Relaxed structures: MgS0.3125Te0.6875/Zn0.3125Mg0.6875Se0.3125Te0.6875 on MgS0.3125Te0.6875(110)

Each layer is strained to the substrate's lattice, and an alloy is one quasirandom cell.

Bulk MgS0.3125Te0.6875, strained in its (110) plane (16 Mg, 5 S and 11 Te atoms), relaxed in r2SCAN+rVV10:
32
Lattice="8.7681 0 0 0 12.4 0 0 0 8.7564" pbc="T T T"
Mg 4.393 0.054 1.08
Mg 8.745 5.87 1.127
S 6.57 4.643 1.175
S 2.18 4.661 1.18
Te 2.17 10.832 1.157
Te 6.609 10.861 1.163
Mg 8.764 0.203 1.288
Mg 4.39 5.958 1.302
Mg 2.012 3.124 3.121
Te 4.412 1.74 3.246
S 4.422 7.551 3.248
Te 8.746 7.627 3.243
S 8.727 1.729 3.253
Mg 6.737 3.269 3.28
Mg 2.397 9.025 3.283
Mg 6.385 9.078 3.253
Mg 0.001 0.228 5.258
Mg 4.574 6.13 5.284
S 6.566 4.63 5.408
Te 2.209 4.655 5.417
Te 2.173 10.847 5.396
Te 6.598 10.853 5.4
Mg 4.385 0.103 5.455
Mg 8.584 6.025 5.452
Mg 2.19 9.232 7.647
Te 4.43 1.743 7.675
Te 8.726 1.708 7.679
Mg 6.574 3.49 7.68
Te 4.413 7.543 7.709
Te 8.739 7.574 7.707
Mg 6.578 9.287 7.681
Mg 2.195 3.327 7.856

Bulk Zn0.3125Mg0.6875Se0.3125Te0.6875, strained in its (110) plane (11 Mg, 5 Se, 11 Te and 5 Zn atoms), relaxed in r2SCAN+rVV10:
32
Lattice="8.7681 0 0 0 12.4 0 0 0 8.72" pbc="T T T"
Zn 0.026 12.294 0.948
Te 2.127 4.648 1.008
Mg 4.356 6.33 0.954
Se 2.1 10.841 0.951
Se 6.674 10.906 1.009
Mg 4.368 12.176 1.025
Te 6.619 4.743 1.063
Zn 0.012 6.223 1.069
Mg 2.139 9.412 3.109
Te 8.764 1.343 3.183
Te 4.411 1.439 3.235
Mg 6.657 9.528 3.233
Mg 2.175 3.047 3.267
Mg 6.617 3.104 3.268
Te 8.761 7.696 3.265
Te 4.419 7.875 3.252
Te 2.121 4.628 5.55
Te 6.612 4.728 5.517
Zn 0.017 6.226 5.482
Te 2.175 10.77 5.539
Se 6.607 10.833 5.497
Mg 4.484 12.284 5.498
Mg 4.332 6.37 5.61
Mg 8.687 12.357 5.613
Te 0.043 7.765 7.647
Mg 6.507 9.371 7.634
Se 0.067 1.463 7.717
Te 4.321 1.585 7.656
Zn 2.057 3.002 7.655
Mg 6.739 2.985 7.683
Se 4.321 7.947 7.67
Zn 2.209 9.283 7.714

A superlattice of the two layers (54 Mg, 10 S, 10 Se, 44 Te and 10 Zn atoms), relaxed in r2SCAN:
128
Lattice="8.7681 0 0 0 12.4 0 0 0 34.9528" pbc="T T T"
S 2.182 4.606 1.043
Mg 0.011 5.875 1.022
Te 6.621 10.853 1.034
Mg 4.368 6.022 1.14
Te 2.162 10.748 1.116
Mg 4.365 12.391 1.09
Mg 0.024 0.196 1.215
S 6.579 4.673 1.217
Mg 2.033 3.108 3.025
Mg 6.389 9.073 3.148
Te 4.422 1.707 3.228
S 8.742 1.712 3.19
S 4.428 7.534 3.166
Te 8.748 7.602 3.174
Mg 6.743 3.256 3.278
Mg 2.4 8.989 3.259
Mg 0.009 0.214 5.196
Mg 4.581 6.11 5.203
Te 2.215 4.64 5.328
Te 6.61 10.827 5.32
Mg 4.389 0.062 5.433
S 6.574 4.623 5.378
Mg 8.594 6.015 5.394
Te 2.172 10.826 5.355
Te 4.429 1.714 7.641
Te 8.738 1.693 7.606
Mg 6.575 3.457 7.618
Te 4.419 7.536 7.62
Mg 2.196 9.219 7.608
Mg 6.593 9.26 7.604
Te 8.755 7.559 7.655
Mg 2.205 3.32 7.773
Mg 4.4 0.028 9.808
S 6.587 4.642 9.838
Mg 0.001 5.866 9.833
S 2.2 4.652 9.852
Te 2.171 10.809 9.874
Te 6.608 10.818 9.867
Mg 8.754 0.174 9.958
Mg 4.407 5.952 9.96
Mg 2.031 3.128 11.796
S 8.743 1.727 11.905
Mg 6.752 3.264 11.92
S 4.423 7.505 11.926
Te 4.427 1.732 11.962
Te 8.752 7.571 11.993
Mg 2.4 8.974 11.984
Mg 6.389 9.025 11.967
Mg 0.006 0.153 13.848
S 6.586 4.625 14.046
Mg 4.57 6.127 13.996
Mg 4.39 0.01 14.114
Te 2.2 4.63 14.127
Te 2.164 10.808 14.065
Te 6.62 10.805 14.099
Mg 8.594 6.052 14.277
Mg 6.594 3.224 16.103
Te 8.726 1.436 16.337
Te 4.414 7.805 16.257
Te 4.434 1.527 16.403
Mg 2.172 3.075 16.41
Te 8.759 7.719 16.499
Mg 2.162 9.422 16.464
Mg 6.622 9.454 16.535
Te 6.635 4.689 18.47
Zn 8.741 12.309 18.538
Te 2.134 4.719 18.636
Mg 4.402 6.297 18.576
Se 2.108 10.932 18.561
Mg 4.397 12.234 18.587
Zn 8.746 6.24 18.675
Se 6.654 10.909 18.659
Mg 6.604 3.125 20.739
Mg 2.134 9.443 20.679
Te 8.747 1.376 20.763
Te 4.396 1.479 20.796
Mg 2.154 3.075 20.846
Te 4.408 7.894 20.832
Te 8.75 7.722 20.851
Mg 6.64 9.533 20.866
Te 6.605 4.732 23.024
Te 2.119 4.644 23.139
Zn 0.01 6.234 23.059
Te 2.167 10.796 23.11
Se 6.598 10.868 23.096
Mg 4.474 12.313 23.054
Mg 4.332 6.38 23.183
Mg 8.681 12.391 23.196
Te 4.322 1.604 25.219
Zn 2.057 3.018 25.247
Mg 6.725 3.026 25.225
Te 0.032 7.784 25.215
Se 4.321 7.956 25.249
Mg 6.499 9.394 25.223
Se 0.051 1.494 25.303
Zn 2.205 9.307 25.29
Se 2.099 10.865 27.25
Te 2.125 4.659 27.332
Zn -0.001 6.229 27.35
Mg 4.347 6.361 27.271
Se 6.662 10.937 27.299
Mg 4.361 12.203 27.309
Zn 0.02 12.319 27.258
Te 6.602 4.745 27.37
Mg 2.137 9.468 29.427
Te 8.753 1.332 29.529
Te 4.396 1.434 29.535
Te 8.754 7.746 29.512
Mg 6.649 9.577 29.52
Mg 2.159 3.033 29.581
Mg 6.603 3.09 29.584
Te 4.414 7.919 29.569
Zn 0.006 6.231 31.677
Te 2.115 4.652 31.836
Te 6.615 4.723 31.837
Se 6.605 10.872 31.782
Mg 4.479 12.328 31.833
Mg 4.335 6.337 31.873
Te 2.173 10.794 31.879
Mg 8.684 0.032 32.029
Mg 6.452 9.219 33.765
Te 4.321 1.741 33.924
Te 0.032 7.686 33.857
Zn 2.25 9.149 33.949
Se 0.049 1.71 34.062
Zn 2.092 3.205 34.066
Se 4.321 7.717 34.053
Mg 6.68 3.21 34.182
